Relaxed surfaces of RhIrSc2 (P4/mmm)

Miller indices refer to the conventional cell with roughly a = 4.5 Å, c = 3.2 Å. A slab's termination, or an adsorbate's site, needn't be the most stable one. Unless it was free, the lattice is the bulk crystal's, which may come from another functional.

A (100) slab (3 Ir, 3 Rh and 6 Sc atoms), relaxed in PBEsol with the first 4 atoms held:
12
Lattice="3.1819 0 0 0 4.5113 0 0 0 26.1782" pbc="T T F"
Rh 0 0 11.961
Sc 1.591 2.256 11.961
Sc 1.591 0 14.217
Ir 0 2.256 14.217
Sc 1.591 2.256 7.403
Rh 0 0 7.617
Sc 1.591 0 9.69
Ir 0 2.256 9.684
Rh 0 0 16.481
Sc 1.591 2.256 16.499
Ir 0 2.256 18.582
Sc 1.591 0 18.812

A (111) slab (7 Ir, 7 Rh and 14 Sc atoms), relaxed in PBEsol:
28
Lattice="5.5205 0 0 1.834 5.207 0 0 0 28.4167" pbc="T T F"
Sc 2.768 0.007 7.384
Sc 0.926 2.608 7.384
Rh 0.012 0.009 7.617
Ir 3.69 2.612 7.596
Ir 1.842 1.304 9.685
Sc 4.607 1.313 9.684
Sc 2.769 3.909 9.684
Rh 5.535 3.919 9.691
Sc 2.772 0.009 11.939
Sc 0.929 2.612 11.939
Ir 0.011 0.008 11.972
Rh 3.689 2.612 11.972
Rh 1.853 1.312 14.208
Sc 4.613 1.312 14.208
Sc 2.77 3.915 14.208
Ir 5.53 3.915 14.208
Rh 0.016 0.011 16.445
Ir 3.694 2.615 16.445
Sc 2.776 0.012 16.478
Sc 0.933 2.615 16.478
Ir 1.863 1.319 18.732
Sc 4.619 1.31 18.733
Sc 2.77 3.921 18.733
Rh 5.525 3.912 18.725
Ir 0.015 0.011 20.82
Rh 3.693 2.615 20.799
Sc 2.779 0.015 21.032
Sc 0.937 2.616 21.032

A (101) slab (6 Ir, 6 Rh and 12 Sc atoms), relaxed in PBEsol with the first 8 atoms held:
24
Lattice="4.5113 0 0 0 5.5205 0 0 0 29.201" pbc="T T F"
Sc 0 0.908 12.65
Rh 0 3.668 12.65
Ir 2.256 1.825 13.95
Sc 2.256 4.585 13.95
Sc 0 2.742 15.251
Rh 0 5.502 15.251
Sc 2.256 0.898 16.551
Ir 2.256 3.659 16.551
Sc 0 2.69 7.474
Rh 0 5.461 7.732
Sc 2.256 0.793 8.682
Ir 2.256 3.523 8.72
Rh 0 1.808 10.037
Sc 0 4.551 10.057
Sc 2.256 2.726 11.305
Ir 2.256 5.504 11.361
Rh 0 1.819 17.839
Sc 0 4.598 17.892
Sc 2.256 2.76 19.144
Ir 2.256 5.498 19.154
Sc 0 1.003 20.523
Rh 0 3.799 20.471
Ir 2.256 1.818 21.486
Sc 2.256 4.627 21.732

A (211) slab (7 Ir, 7 Rh and 14 Sc atoms), relaxed in PBEsol with the first 12 atoms held:
28
Lattice="5.5205 0 0 1.8526 6.8844 0 0 0 25.9751" pbc="T T F"
Sc 0.936 3.432 10.858
Ir 3.696 3.432 10.858
Rh 1.853 0.972 11.71
Sc 4.613 0.972 11.71
Ir 1.862 5.396 12.562
Sc 4.622 5.396 12.562
Sc 2.779 2.936 13.414
Rh 5.539 2.936 13.414
Sc 0.936 0.476 14.265
Ir 3.696 0.476 14.265
Rh 3.705 4.9 15.117
Sc 6.465 4.9 15.117
Sc 6.501 6.41 7.518
Ir 3.824 6.267 7.731
Sc 4.608 3.861 8.232
Rh 1.793 4.007 8.471
Sc 2.68 1.485 9.069
Ir 5.443 1.441 9.186
Sc 2.794 5.882 10.035
Rh 5.55 5.893 10.031
Ir 1.869 2.44 15.949
Sc 4.62 2.464 15.931
Rh 0.114 0.028 16.788
Sc 4.745 6.852 16.905
Ir 5.597 4.333 17.528
Sc 2.793 4.489 17.746
Rh 3.575 2.09 18.232
Sc 0.907 1.976 18.439
